Relaxed surfaces of Na2Ni3O5 (P-1)

Miller indices refer to the conventional cell with roughly a = 5.2 Å, b = 6.1 Å, c = 6.9 Å, alpha = 104.8°, beta = 98.7°, gamma = 106.2°. A slab's termination, or an adsorbate's site, needn't be the most stable one. Unless it was free, the lattice is the bulk crystal's, which may come from another functional.

A (10-3) slab (16 Na, 24 Ni and 40 O atoms, net moment 2 μB), relaxed in r2SCAN+U:
80
Lattice="6.0466 0 0 -0.0247 14.6544 0 0 0 21.8105" pbc="T T F"
Na 4.58 4.425 7.307
Na 4.577 7.349 7.329
Na 4.559 13.154 7.399
Na 4.577 1.489 7.492
O 0.294 2.956 7.525
O 0.304 5.886 7.471
O 0.223 8.875 7.475
O 0.161 11.524 7.526
O 2.908 8.886 7.594
O 2.899 11.574 7.635
O 0.227 0.027 7.711
O 2.864 5.873 7.681
Ni 1.566 7.371 7.672
Ni 1.541 10.226 7.652
Ni 4.575 10.24 7.742
O 2.886 0.028 7.846
Ni 1.528 1.458 7.793
O 2.861 2.958 7.763
Ni 1.54 4.429 7.769
Ni 1.504 13.116 7.752
O 1.736 7.359 9.721
O 1.697 10.176 9.71
O 4.333 10.171 9.747
O 1.631 1.324 9.78
Na 5.992 2.969 9.804
O 1.667 4.498 9.83
Ni 2.998 5.897 9.847
Na 5.987 5.941 9.768
Ni 2.998 8.806 9.792
Na 6.021 8.757 9.825
Ni 3.012 11.716 9.782
Na 6.024 11.685 9.821
O 1.625 13.294 9.763
O 4.376 13.32 9.801
Ni 3.003 14.636 9.808
Ni 5.995 14.633 9.805
O 4.383 1.334 9.877
Ni 3.02 2.943 9.856
O 4.237 7.35 9.917
O 4.323 4.496 10.074
O 3.114 14.574 11.746
O 3.079 3.087 11.942
O 3.199 11.724 11.893
Na 1.471 1.455 12.014
Ni 4.441 1.478 11.964
O 5.829 3.096 12.039
Ni 1.443 4.442 12.016
Ni 4.434 4.439 12.01
O 3.062 5.756 12.014
Na 1.41 7.386 11.989
Ni 4.424 7.358 12.035
Na 1.415 10.319 11.983
Ni 4.437 10.27 12.019
Na 1.448 13.13 12.045
Ni 4.44 13.175 11.964
O 5.771 14.575 11.987
O 5.81 5.78 12.053
O 3.102 8.904 12.07
O 5.739 8.901 12.101
O 5.701 11.716 12.091
Ni 5.919 0.001 14.044
Ni 5.935 2.963 14.025
O 4.572 4.395 13.97
O 4.593 1.456 14.058
O 1.193 4.396 14.105
Ni 5.935 5.956 14.064
Ni 2.859 8.816 14.064
Ni 5.864 11.71 14.144
O 4.58 13.174 14.14
O 4.534 7.506 14.18
Ni 5.89 8.86 14.154
O 4.533 10.211 14.218
O 1.128 1.456 14.293
Na 2.885 2.93 14.329
O 1.231 7.564 14.284
O 1.142 10.23 14.339
O 1.073 13.159 14.343
Na 2.878 5.92 14.415
Na 2.852 11.716 14.494
Na 2.856 14.634 14.494

A (10-3) slab with CO added as an adsorbate (1 C, 16 Na, 24 Ni and 41 O atoms), relaxed in r2SCAN+U with the first 20 atoms held:
82
Lattice="6.0466 0 0 -0.0247 14.6544 0 0 0 21.8105" pbc="T T F"
Na 4.58 7.344 6.093
Na 4.585 1.495 6.24
Na 4.588 4.401 6.174
O 0.337 5.867 6.235
O 0.242 8.839 6.231
Na 4.559 13.174 6.152
O 0.334 2.947 6.283
O 2.898 8.859 6.348
O 0.156 11.516 6.276
O 2.827 5.859 6.424
Ni 1.567 7.351 6.431
Ni 1.542 10.215 6.409
O 2.896 11.572 6.382
O 0.257 0.065 6.455
Ni 1.551 1.474 6.52
O 2.819 2.947 6.506
Ni 1.562 4.405 6.486
Ni 4.573 10.258 6.498
Ni 1.499 13.132 6.497
O 2.859 0.058 6.599
Na 6.009 2.959 8.538
Na 5.997 5.928 8.539
O 1.73 7.352 8.482
Ni 2.997 8.799 8.541
O 1.698 10.172 8.464
O 4.328 10.169 8.496
Ni 3.009 11.722 8.526
O 1.626 13.298 8.503
O 4.366 13.328 8.527
Ni 5.999 14.652 8.546
O 1.636 1.325 8.554
O 4.37 1.345 8.604
Ni 2.995 2.938 8.61
O 1.664 4.496 8.622
Ni 2.986 5.887 8.625
Na 6.017 8.753 8.586
Na 6.022 11.695 8.565
Ni 2.993 14.649 8.55
O 4.234 7.339 8.67
O 4.315 4.492 8.809
O 3.121 14.584 10.496
Ni 4.466 1.483 10.694
O 3.09 3.073 10.698
Na 1.423 10.316 10.74
O 3.199 11.74 10.651
Ni 4.45 13.191 10.683
O 5.771 14.582 10.681
Na 1.452 1.461 10.767
O 5.826 3.091 10.751
Ni 1.437 4.421 10.758
Ni 4.445 4.423 10.755
O 3.072 5.745 10.78
O 5.813 5.773 10.804
Na 1.422 7.385 10.761
Ni 4.428 7.353 10.794
Ni 4.44 10.276 10.779
O 5.707 11.729 10.827
Na 1.437 13.152 10.766
O 3.111 8.903 10.877
O 5.743 8.902 10.853
O 4.602 4.352 12.708
Ni 5.901 0.017 12.819
O 4.644 1.471 12.801
Ni 5.912 2.942 12.787
Ni 5.94 5.931 12.813
O 1.161 4.345 12.853
O 4.561 7.489 12.928
Ni 2.906 8.816 12.906
Ni 5.898 8.866 12.893
O 4.565 10.248 12.95
Ni 5.87 11.743 12.879
O 4.61 13.221 12.879
O 1.081 1.471 13.026
O 1.215 7.54 13.039
Na 2.873 0.019 13.13
Na 2.878 2.919 13.064
Na 2.882 5.884 13.122
O 1.122 10.272 13.086
Na 2.861 11.747 13.15
O 1.054 13.211 13.07
C 2.604 8.808 15.01
O 2.242 8.703 16.073

A (10-3) slab with CO added as an adsorbate (1 C, 16 Na, 24 Ni and 41 O atoms), relaxed in r2SCAN+U with the first 20 atoms held:
82
Lattice="6.0466 0 0 -0.0247 14.6544 0 0 0 21.8105" pbc="T T F"
Na 4.58 7.344 6.093
Na 4.585 1.495 6.24
Na 4.588 4.401 6.174
O 0.337 5.867 6.235
O 0.242 8.839 6.231
Na 4.559 13.174 6.152
O 0.334 2.947 6.283
O 2.898 8.859 6.348
O 0.156 11.516 6.276
O 2.827 5.859 6.424
Ni 1.567 7.351 6.431
Ni 1.542 10.215 6.409
O 2.896 11.572 6.382
O 0.257 0.065 6.455
Ni 1.551 1.474 6.52
O 2.819 2.947 6.506
Ni 1.562 4.405 6.486
Ni 4.573 10.258 6.498
Ni 1.499 13.132 6.497
O 2.859 0.058 6.599
Na 6.009 2.959 8.54
Na 5.997 5.925 8.539
O 1.73 7.349 8.479
Ni 2.997 8.799 8.543
O 1.696 10.173 8.46
O 4.33 10.17 8.494
Ni 3.01 11.722 8.524
O 1.626 13.298 8.504
O 4.367 13.329 8.529
Ni 5.999 14.651 8.548
O 1.635 1.326 8.556
O 4.37 1.345 8.608
Ni 2.995 2.937 8.613
O 1.664 4.495 8.625
Ni 2.986 5.886 8.625
Na 6.018 8.752 8.583
Na 6.022 11.696 8.565
Ni 2.993 14.649 8.552
O 4.235 7.335 8.663
O 4.314 4.492 8.812
O 3.121 14.583 10.499
O 3.201 11.738 10.648
Ni 4.465 1.483 10.698
O 3.09 3.074 10.703
Na 1.418 10.322 10.728
Ni 4.45 13.188 10.687
O 5.771 14.578 10.687
Na 1.451 1.461 10.77
O 5.825 3.093 10.754
Ni 1.437 4.423 10.764
Ni 4.443 4.425 10.759
O 3.07 5.745 10.786
O 5.81 5.777 10.808
Na 1.416 7.375 10.752
Ni 4.426 7.351 10.787
O 3.107 8.903 10.817
Ni 4.439 10.275 10.767
O 5.706 11.725 10.833
Na 1.439 13.149 10.773
O 5.741 8.901 10.852
O 4.602 4.359 12.71
Ni 5.898 0.015 12.825
O 4.64 1.471 12.805
Ni 5.908 2.944 12.79
Ni 5.934 5.938 12.814
Ni 2.868 8.817 12.81
O 1.153 4.353 12.854
O 4.542 7.506 12.931
Ni 5.893 8.864 12.902
Ni 5.869 11.726 12.879
O 4.608 13.215 12.887
O 1.079 1.471 13.029
O 1.231 7.563 13.044
O 4.537 10.218 12.963
Na 2.871 0.019 13.134
Na 2.874 2.927 13.076
O 1.147 10.237 13.08
O 1.051 13.207 13.076
Na 2.885 5.886 13.19
Na 2.855 11.732 13.218
C 2.208 6.788 15.631
O 1.759 7.483 16.396

A (10-3) slab with CO added as an adsorbate (1 C, 16 Na, 24 Ni and 41 O atoms, net moment 2 μB), relaxed in r2SCAN+U with the first 20 atoms held:
82
Lattice="6.0466 0 0 -0.0247 14.6544 0 0 0 21.8105" pbc="T T F"
Na 4.58 7.344 6.093
Na 4.585 1.495 6.24
Na 4.588 4.401 6.174
O 0.337 5.867 6.235
O 0.242 8.839 6.231
Na 4.559 13.174 6.152
O 0.334 2.947 6.283
O 2.898 8.859 6.348
O 0.156 11.516 6.276
O 2.827 5.859 6.424
Ni 1.567 7.351 6.431
Ni 1.542 10.215 6.409
O 2.896 11.572 6.382
O 0.257 0.065 6.455
Ni 1.551 1.474 6.52
O 2.819 2.947 6.506
Ni 1.562 4.405 6.486
Ni 4.573 10.258 6.498
Ni 1.499 13.132 6.497
O 2.859 0.058 6.599
Na 6.012 2.957 8.538
Na 5.999 5.928 8.536
O 1.732 7.353 8.479
Ni 2.997 8.798 8.526
O 1.698 10.17 8.466
O 4.324 10.166 8.498
Ni 3.009 11.723 8.531
O 1.627 13.297 8.505
O 4.364 13.327 8.526
Ni 5.998 14.65 8.55
O 1.636 1.326 8.556
O 4.37 1.345 8.605
Ni 2.997 2.935 8.61
O 1.668 4.496 8.621
Ni 2.989 5.887 8.622
Na 6.019 8.755 8.586
Na 6.021 11.696 8.571
Ni 2.993 14.649 8.551
O 4.235 7.341 8.669
O 4.318 4.491 8.806
O 3.119 14.588 10.488
Ni 4.466 1.483 10.698
O 3.095 3.078 10.699
Na 1.424 10.315 10.746
O 3.198 11.737 10.656
Ni 4.445 13.194 10.695
O 5.769 14.581 10.678
Na 1.453 1.457 10.773
O 5.831 3.095 10.751
Ni 1.444 4.42 10.753
Ni 4.45 4.426 10.752
O 3.077 5.747 10.774
O 5.822 5.775 10.799
Na 1.429 7.386 10.75
Ni 4.433 7.351 10.793
Ni 4.437 10.272 10.785
O 5.7 11.724 10.834
Na 1.436 13.155 10.782
O 3.109 8.894 10.917
O 5.744 8.898 10.852
O 4.609 4.365 12.707
Ni 5.893 0.013 12.829
O 4.644 1.483 12.801
Ni 5.915 2.943 12.788
Ni 5.955 5.914 12.805
O 1.172 4.358 12.852
O 4.608 7.458 12.927
Ni 2.92 8.836 12.91
Ni 5.909 8.854 12.89
Ni 5.856 11.755 12.883
O 4.576 13.251 12.871
O 1.078 1.48 13.03
O 1.255 7.563 13.026
O 4.526 10.184 12.96
Na 2.882 2.923 13.066
Na 2.899 5.885 13.118
O 1.119 10.254 13.076
O 1.062 13.239 13.082
Na 2.864 0.033 13.169
Na 2.846 11.762 13.162
C 2.603 8.789 14.938
O 2.214 8.677 15.992

A (10-3) slab with CO added as an adsorbate (1 C, 16 Na, 24 Ni and 41 O atoms, net moment 2 μB), relaxed in r2SCAN+U with the first 20 atoms held:
82
Lattice="6.0466 0 0 -0.0247 14.6544 0 0 0 21.8105" pbc="T T F"
Na 4.58 7.344 6.093
Na 4.585 1.495 6.24
Na 4.588 4.401 6.174
O 0.337 5.867 6.235
O 0.242 8.839 6.231
Na 4.559 13.174 6.152
O 0.334 2.947 6.283
O 2.898 8.859 6.348
O 0.156 11.516 6.276
O 2.827 5.859 6.424
Ni 1.567 7.351 6.431
Ni 1.542 10.215 6.409
O 2.896 11.572 6.382
O 0.257 0.065 6.455
Ni 1.551 1.474 6.52
O 2.819 2.947 6.506
Ni 1.562 4.405 6.486
Ni 4.573 10.258 6.498
Ni 1.499 13.132 6.497
O 2.859 0.058 6.599
Na 6.009 2.96 8.539
O 1.73 7.348 8.483
Ni 2.998 8.797 8.547
O 1.697 10.173 8.459
O 4.33 10.171 8.493
Ni 3.009 11.722 8.521
O 1.626 13.298 8.502
O 4.366 13.329 8.525
Ni 2.992 14.649 8.549
Ni 5.999 14.651 8.545
O 1.635 1.326 8.554
O 4.37 1.345 8.604
Ni 2.997 2.94 8.611
O 1.664 4.497 8.629
Ni 2.987 5.886 8.631
Na 5.999 5.926 8.555
Na 6.019 8.753 8.582
Na 6.022 11.697 8.562
O 4.239 7.333 8.673
O 4.319 4.496 8.822
O 3.12 14.581 10.494
O 3.2 11.739 10.642
Ni 4.464 1.477 10.693
O 3.089 3.067 10.694
Na 1.418 10.323 10.725
Ni 4.448 13.188 10.681
O 5.771 14.576 10.682
Na 1.45 1.456 10.767
O 5.821 3.087 10.752
Ni 1.434 4.415 10.77
Ni 4.441 4.418 10.769
O 3.067 5.742 10.79
Na 1.407 7.372 10.76
Ni 4.428 7.351 10.799
O 3.108 8.906 10.812
Ni 4.439 10.278 10.76
O 5.705 11.728 10.827
Na 1.438 13.147 10.767
O 5.804 5.772 10.865
O 5.741 8.903 10.851
O 4.591 4.332 12.712
Ni 5.898 0.006 12.821
O 4.642 1.455 12.802
Ni 5.91 2.923 12.787
O 1.168 4.318 12.839
Ni 2.866 8.828 12.81
Ni 5.915 5.9 12.901
O 4.525 7.533 12.935
Ni 5.892 8.883 12.894
Ni 5.866 11.737 12.875
O 4.606 13.214 12.882
O 1.08 1.455 13.026
O 1.254 7.601 13.045
O 4.541 10.239 12.954
Na 2.871 0.009 13.126
Na 2.879 2.903 13.066
Na 2.875 5.894 13.123
O 1.134 10.267 13.075
O 1.051 13.204 13.069
Na 2.855 11.74 13.21
C 5.971 6.246 14.981
O 0.029 6.725 15.998

A (10-3) slab with CO added as an adsorbate (1 C, 16 Na, 24 Ni and 41 O atoms), relaxed in r2SCAN+U with the first 20 atoms held:
82
Lattice="6.0466 0 0 -0.0247 14.6544 0 0 0 21.8105" pbc="T T F"
Na 4.58 7.344 6.093
Na 4.585 1.495 6.24
Na 4.588 4.401 6.174
O 0.337 5.867 6.235
O 0.242 8.839 6.231
Na 4.559 13.174 6.152
O 0.334 2.947 6.283
O 2.898 8.859 6.348
O 0.156 11.516 6.276
O 2.827 5.859 6.424
Ni 1.567 7.351 6.431
Ni 1.542 10.215 6.409
O 2.896 11.572 6.382
O 0.257 0.065 6.455
Ni 1.551 1.474 6.52
O 2.819 2.947 6.506
Ni 1.562 4.405 6.486
Ni 4.573 10.258 6.498
Ni 1.499 13.132 6.497
O 2.859 0.058 6.599
Na 6.009 2.959 8.539
Na 5.998 5.928 8.539
O 1.731 7.352 8.481
Ni 2.997 8.799 8.54
O 1.697 10.172 8.464
O 4.327 10.169 8.495
Ni 3.009 11.721 8.526
O 1.626 13.298 8.503
O 4.366 13.328 8.527
Ni 5.999 14.651 8.546
O 1.636 1.325 8.554
O 4.37 1.345 8.605
Ni 2.995 2.937 8.611
O 1.665 4.496 8.622
Ni 2.986 5.887 8.625
Na 6.018 8.753 8.586
Na 6.022 11.694 8.565
Ni 2.993 14.649 8.55
O 4.234 7.339 8.67
O 4.315 4.492 8.808
O 3.121 14.584 10.496
Ni 4.465 1.483 10.694
O 3.091 3.073 10.698
Na 1.424 10.316 10.741
O 3.199 11.74 10.651
Ni 4.45 13.19 10.683
O 5.771 14.581 10.683
Na 1.452 1.461 10.768
O 5.826 3.092 10.752
Ni 1.437 4.421 10.759
Ni 4.445 4.423 10.755
O 3.071 5.744 10.779
O 5.812 5.773 10.804
Na 1.424 7.386 10.759
Ni 4.429 7.353 10.795
Ni 4.44 10.276 10.78
O 5.707 11.73 10.828
Na 1.437 13.152 10.766
O 3.111 8.903 10.879
O 5.743 8.902 10.854
O 4.602 4.353 12.708
Ni 5.899 0.017 12.82
O 4.643 1.471 12.802
Ni 5.911 2.942 12.788
Ni 5.939 5.932 12.813
O 1.16 4.345 12.854
O 4.561 7.489 12.928
Ni 2.911 8.815 12.905
Ni 5.897 8.866 12.895
Ni 5.867 11.743 12.88
O 4.608 13.221 12.882
O 1.08 1.471 13.026
O 1.214 7.541 13.038
O 4.563 10.248 12.954
Na 2.872 0.02 13.133
Na 2.877 2.919 13.066
Na 2.88 5.886 13.125
O 1.119 10.274 13.086
O 1.052 13.21 13.071
Na 2.857 11.746 13.159
C 2.546 8.832 14.989
O 2.13 8.758 16.034

A (10-3) slab with CO added as an adsorbate (1 C, 16 Na, 24 Ni and 41 O atoms), relaxed in r2SCAN+U with the first 20 atoms held:
82
Lattice="6.0466 0 0 -0.0247 14.6544 0 0 0 21.8105" pbc="T T F"
Na 4.58 7.344 6.093
Na 4.585 1.495 6.24
Na 4.588 4.401 6.174
O 0.337 5.867 6.235
O 0.242 8.839 6.231
Na 4.559 13.174 6.152
O 0.334 2.947 6.283
O 2.898 8.859 6.348
O 0.156 11.516 6.276
O 2.827 5.859 6.424
Ni 1.567 7.351 6.431
Ni 1.542 10.215 6.409
O 2.896 11.572 6.382
O 0.257 0.065 6.455
Ni 1.551 1.474 6.52
O 2.819 2.947 6.506
Ni 1.562 4.405 6.486
Ni 4.573 10.258 6.498
Ni 1.499 13.132 6.497
O 2.859 0.058 6.599
Na 6.009 2.96 8.539
O 1.73 7.348 8.482
Ni 2.997 8.798 8.546
O 1.696 10.173 8.459
O 4.33 10.171 8.494
Ni 3.009 11.722 8.522
O 1.626 13.298 8.503
O 4.366 13.328 8.526
Ni 2.992 14.649 8.55
Ni 5.999 14.651 8.545
O 1.636 1.326 8.554
O 4.37 1.344 8.605
Ni 2.996 2.939 8.613
O 1.664 4.496 8.627
Ni 2.987 5.885 8.628
Na 5.999 5.925 8.555
Na 6.018 8.752 8.581
Na 6.022 11.697 8.561
O 4.237 7.335 8.669
O 4.318 4.494 8.818
O 3.12 14.581 10.496
O 3.199 11.739 10.645
Ni 4.465 1.48 10.693
O 3.091 3.069 10.697
Na 1.417 10.323 10.724
Ni 4.449 13.188 10.681
O 5.771 14.576 10.683
Na 1.451 1.459 10.766
O 5.822 3.088 10.753
Ni 1.435 4.418 10.77
Ni 4.444 4.421 10.766
O 3.069 5.743 10.785
Na 1.408 7.371 10.759
Ni 4.428 7.351 10.795
O 3.106 8.906 10.814
O 5.74 8.903 10.85
Ni 4.439 10.278 10.76
O 5.706 11.727 10.827
Na 1.439 13.148 10.767
O 5.809 5.775 10.853
O 4.591 4.334 12.709
Ni 5.899 0.007 12.82
O 4.643 1.459 12.802
Ni 5.911 2.927 12.785
O 1.17 4.321 12.843
Ni 2.867 8.829 12.811
Ni 5.916 5.906 12.902
O 4.518 7.532 12.932
Ni 5.893 8.877 12.894
Ni 5.869 11.733 12.873
O 4.609 13.213 12.882
O 1.08 1.457 13.025
O 1.247 7.587 13.045
O 4.543 10.235 12.957
Na 2.873 0.01 13.121
Na 2.879 2.901 13.063
Na 2.873 5.893 13.115
O 1.141 10.255 13.075
O 1.053 13.203 13.069
Na 2.856 11.738 13.205
C 5.991 6.234 15.017
O 0.102 6.684 16.039

A (10-3) slab with H2O added as an adsorbate (2 H, 16 Na, 24 Ni and 41 O atoms), relaxed in r2SCAN+U with the first 20 atoms held:
83
Lattice="6.0466 0 0 -0.0247 14.6544 0 0 0 21.8105" pbc="T T F"
Na 4.58 7.344 6.093
Na 4.585 1.495 6.24
Na 4.588 4.401 6.174
O 0.337 5.867 6.235
O 0.242 8.839 6.231
Na 4.559 13.174 6.152
O 0.334 2.947 6.283
O 2.898 8.859 6.348
O 0.156 11.516 6.276
O 2.827 5.859 6.424
Ni 1.567 7.351 6.431
Ni 1.542 10.215 6.409
O 2.896 11.572 6.382
O 0.257 0.065 6.455
Ni 1.551 1.474 6.52
O 2.819 2.947 6.506
Ni 1.562 4.405 6.486
Ni 4.573 10.258 6.498
Ni 1.499 13.132 6.497
O 2.859 0.058 6.599
Na 6.01 2.959 8.537
Na 6 5.929 8.54
O 1.733 7.352 8.482
Ni 2.999 8.8 8.544
O 1.7 10.175 8.469
O 4.329 10.172 8.497
Ni 3.009 11.722 8.526
O 1.626 13.299 8.504
O 4.363 13.327 8.533
Ni 5.999 14.652 8.544
O 1.637 1.327 8.554
O 4.37 1.345 8.606
Ni 2.996 2.939 8.608
O 1.667 4.496 8.623
Ni 2.988 5.888 8.624
Na 6.021 8.755 8.588
Na 6.024 11.695 8.568
Ni 2.992 14.65 8.55
O 4.236 7.34 8.666
O 4.317 4.493 8.807
O 3.12 14.587 10.494
O 3.201 11.741 10.648
Ni 4.464 1.485 10.69
O 3.091 3.075 10.694
Ni 4.45 13.193 10.68
O 5.772 14.583 10.679
Na 1.451 1.463 10.765
O 5.826 3.093 10.75
Ni 1.438 4.422 10.756
Ni 4.446 4.425 10.753
O 3.072 5.745 10.777
O 5.814 5.774 10.804
Na 1.426 7.385 10.764
Ni 4.431 7.353 10.791
Na 1.428 10.319 10.751
Ni 4.443 10.276 10.777
O 5.71 11.732 10.83
Na 1.438 13.153 10.77
O 3.114 8.9 10.868
O 5.75 8.903 10.855
O 4.601 4.356 12.704
Ni 5.893 0.022 12.818
O 4.639 1.476 12.796
Ni 5.908 2.945 12.784
Ni 5.938 5.935 12.813
O 1.16 4.346 12.852
O 4.556 7.489 12.933
Ni 2.921 8.799 12.912
Ni 5.885 8.864 12.894
O 4.557 10.247 12.92
Ni 5.85 11.751 12.884
O 4.599 13.229 12.863
O 1.075 1.473 13.024
Na 2.865 0.023 13.118
Na 2.875 2.92 13.06
Na 2.878 5.888 13.127
O 1.207 7.544 13.058
O 1.098 10.291 13.129
O 1.039 13.212 13.075
Na 2.87 11.755 13.172
H 1.757 9.715 14.575
O 2.516 9.216 14.998
H 2.113 8.386 15.274

A (10-3) slab with H2O added as an adsorbate (2 H, 16 Na, 24 Ni and 41 O atoms), relaxed in r2SCAN+U with the first 20 atoms held:
83
Lattice="6.0466 0 0 -0.0247 14.6544 0 0 0 21.8105" pbc="T T F"
Na 4.58 7.344 6.093
Na 4.585 1.495 6.24
Na 4.588 4.401 6.174
O 0.337 5.867 6.235
O 0.242 8.839 6.231
Na 4.559 13.174 6.152
O 0.334 2.947 6.283
O 2.898 8.859 6.348
O 0.156 11.516 6.276
O 2.827 5.859 6.424
Ni 1.567 7.351 6.431
Ni 1.542 10.215 6.409
O 2.896 11.572 6.382
O 0.257 0.065 6.455
Ni 1.551 1.474 6.52
O 2.819 2.947 6.506
Ni 1.562 4.405 6.486
Ni 4.573 10.258 6.498
Ni 1.499 13.132 6.497
O 2.859 0.058 6.599
Na 6.011 2.955 8.543
Na 5.996 5.924 8.537
O 1.729 7.35 8.477
Ni 2.996 8.799 8.542
O 1.695 10.173 8.46
O 4.329 10.171 8.495
Ni 3.009 11.723 8.524
O 1.627 13.298 8.506
O 4.369 13.328 8.525
Ni 2.995 14.648 8.548
Ni 6.002 14.652 8.549
O 1.637 1.324 8.562
O 4.371 1.345 8.605
Ni 2.993 2.935 8.615
O 1.664 4.495 8.625
Ni 2.984 5.886 8.623
Na 6.017 8.752 8.58
Na 6.023 11.698 8.567
O 4.234 7.336 8.662
O 4.313 4.49 8.815
O 3.127 14.58 10.478
O 3.198 11.738 10.647
Ni 4.46 1.481 10.694
O 3.088 3.078 10.709
Na 1.412 7.378 10.744
Na 1.414 10.321 10.725
Ni 4.448 13.19 10.683
O 5.773 14.579 10.688
Na 1.471 1.451 10.8
O 5.825 3.095 10.755
Ni 1.437 4.419 10.764
Ni 4.44 4.427 10.757
O 3.066 5.746 10.782
O 5.808 5.778 10.805
Ni 4.424 7.353 10.784
O 3.104 8.903 10.818
Ni 4.437 10.276 10.766
O 5.705 11.728 10.838
Na 1.447 13.161 10.79
O 5.737 8.9 10.851
O 4.592 4.372 12.706
Ni 5.878 0.006 12.813
O 4.628 1.467 12.776
Ni 5.886 2.955 12.782
Ni 5.932 5.946 12.811
Ni 2.86 8.815 12.813
O 1.143 4.351 12.861
O 4.536 7.503 12.93
Ni 5.89 8.86 12.9
Ni 5.862 11.723 12.884
O 4.596 13.213 12.888
O 1.229 7.56 13.035
O 4.533 10.214 12.963
O 1.042 1.473 13.053
O 1.141 10.236 13.08
O 1.039 13.215 13.092
Na 2.898 2.932 13.16
Na 2.869 5.901 13.156
Na 2.847 11.733 13.172
Na 2.916 0.019 13.44
H 1.588 1.547 14.546
O 2.35 1.554 15.21
H 1.972 1.612 16.088

A (10-3) slab with H2O added as an adsorbate (2 H, 16 Na, 24 Ni and 41 O atoms), relaxed in r2SCAN+U with the first 20 atoms held:
83
Lattice="6.0466 0 0 -0.0247 14.6544 0 0 0 21.8105" pbc="T T F"
Na 4.58 7.344 6.093
Na 4.585 1.495 6.24
Na 4.588 4.401 6.174
O 0.337 5.867 6.235
O 0.242 8.839 6.231
Na 4.559 13.174 6.152
O 0.334 2.947 6.283
O 2.898 8.859 6.348
O 0.156 11.516 6.276
O 2.827 5.859 6.424
Ni 1.567 7.351 6.431
Ni 1.542 10.215 6.409
O 2.896 11.572 6.382
O 0.257 0.065 6.455
Ni 1.551 1.474 6.52
O 2.819 2.947 6.506
Ni 1.562 4.405 6.486
Ni 4.573 10.258 6.498
Ni 1.499 13.132 6.497
O 2.859 0.058 6.599
Na 6.009 2.959 8.538
Na 5.998 5.928 8.538
O 1.731 7.351 8.482
Ni 2.998 8.799 8.544
O 1.697 10.173 8.466
O 4.328 10.17 8.495
Ni 3.009 11.721 8.526
O 1.626 13.298 8.503
O 4.366 13.329 8.527
Ni 2.992 14.649 8.55
Ni 5.998 14.652 8.546
O 1.635 1.325 8.554
O 4.37 1.345 8.604
Ni 2.995 2.937 8.61
O 1.665 4.495 8.622
Ni 2.987 5.887 8.624
Na 6.02 8.754 8.586
Na 6.023 11.694 8.567
O 4.236 7.338 8.667
O 4.315 4.491 8.808
O 3.119 14.585 10.494
O 3.198 11.74 10.65
Ni 4.463 1.483 10.693
O 3.09 3.073 10.697
Ni 4.448 13.192 10.682
O 5.769 14.582 10.682
Na 1.451 1.461 10.767
O 5.825 3.091 10.751
Ni 1.437 4.42 10.757
Ni 4.445 4.422 10.754
O 3.072 5.744 10.778
O 5.813 5.772 10.803
Na 1.425 7.384 10.764
Ni 4.432 7.351 10.788
Na 1.427 10.318 10.752
Ni 4.441 10.277 10.775
O 5.708 11.731 10.832
Na 1.436 13.153 10.768
O 3.114 8.899 10.864
O 5.749 8.903 10.855
O 4.601 4.353 12.706
Ni 5.892 0.02 12.82
O 4.639 1.473 12.801
Ni 5.909 2.942 12.787
Ni 5.94 5.931 12.811
O 1.16 4.344 12.853
O 4.557 7.484 12.924
Ni 2.929 8.792 12.902
Ni 5.882 8.865 12.892
O 4.553 10.247 12.931
Ni 5.847 11.753 12.886
O 4.596 13.228 12.875
O 1.076 1.47 13.026
Na 2.864 0.023 13.145
Na 2.876 2.919 13.065
Na 2.881 5.879 13.124
O 1.208 7.541 13.054
O 1.091 10.298 13.13
O 1.04 13.21 13.076
Na 2.863 11.754 13.17
H 1.772 9.722 14.581
O 2.472 9.133 14.982
H 1.979 8.312 15.117

A (10-3) slab (16 Na, 24 Ni and 40 O atoms), relaxed in r2SCAN+U with the first 20 atoms held:
80
Lattice="6.0466 0 0 -0.0247 14.6544 0 0 0 21.8105" pbc="T T F"
Na 4.58 7.344 6.093
Na 4.585 1.495 6.24
Na 4.588 4.401 6.174
O 0.337 5.867 6.235
O 0.242 8.839 6.231
Na 4.559 13.174 6.152
O 0.334 2.947 6.283
O 2.898 8.859 6.348
O 0.156 11.516 6.276
O 2.827 5.859 6.424
Ni 1.567 7.351 6.431
Ni 1.542 10.215 6.409
O 2.896 11.572 6.382
O 0.257 0.065 6.455
Ni 1.551 1.474 6.52
O 2.819 2.947 6.506
Ni 1.562 4.405 6.486
Ni 4.573 10.258 6.498
Ni 1.499 13.132 6.497
O 2.859 0.058 6.599
Na 6.01 2.959 8.542
Na 5.999 5.925 8.538
O 1.731 7.349 8.478
Ni 2.999 8.799 8.541
O 1.697 10.174 8.46
O 4.33 10.172 8.493
Ni 3.011 11.722 8.525
O 1.627 13.298 8.504
O 4.367 13.329 8.528
Ni 5.999 14.651 8.548
O 1.637 1.326 8.556
O 4.371 1.346 8.607
Ni 2.996 2.937 8.612
O 1.666 4.495 8.625
Ni 2.988 5.886 8.624
Na 6.019 8.753 8.582
Na 6.022 11.696 8.566
Ni 2.994 14.649 8.552
O 4.238 7.335 8.66
O 4.315 4.491 8.811
O 3.122 14.582 10.499
O 3.201 11.737 10.649
Ni 4.466 1.483 10.699
O 3.092 3.076 10.704
Na 1.417 7.379 10.748
Na 1.42 10.319 10.732
Ni 4.451 13.188 10.688
O 5.772 14.579 10.687
Na 1.453 1.461 10.77
O 5.827 3.095 10.757
Ni 1.44 4.424 10.764
Ni 4.445 4.426 10.759
O 3.072 5.748 10.78
O 5.812 5.777 10.808
Ni 4.43 7.352 10.786
O 3.11 8.901 10.823
Ni 4.44 10.275 10.771
O 5.707 11.724 10.834
Na 1.439 13.149 10.772
O 5.741 8.9 10.852
O 4.602 4.363 12.712
Ni 5.899 0.015 12.825
O 4.642 1.472 12.805
Ni 5.91 2.947 12.791
Ni 5.941 5.942 12.815
Ni 2.875 8.808 12.82
O 1.158 4.357 12.857
O 4.547 7.499 12.931
Ni 5.899 8.862 12.904
Ni 5.869 11.727 12.881
O 4.608 13.217 12.887
O 1.08 1.473 13.028
O 1.241 7.562 13.037
O 4.54 10.216 12.965
Na 2.873 0.018 13.137
Na 2.876 2.924 13.072
O 1.143 10.242 13.085
O 1.052 13.207 13.075
Na 2.88 5.897 13.16
Na 2.856 11.731 13.207
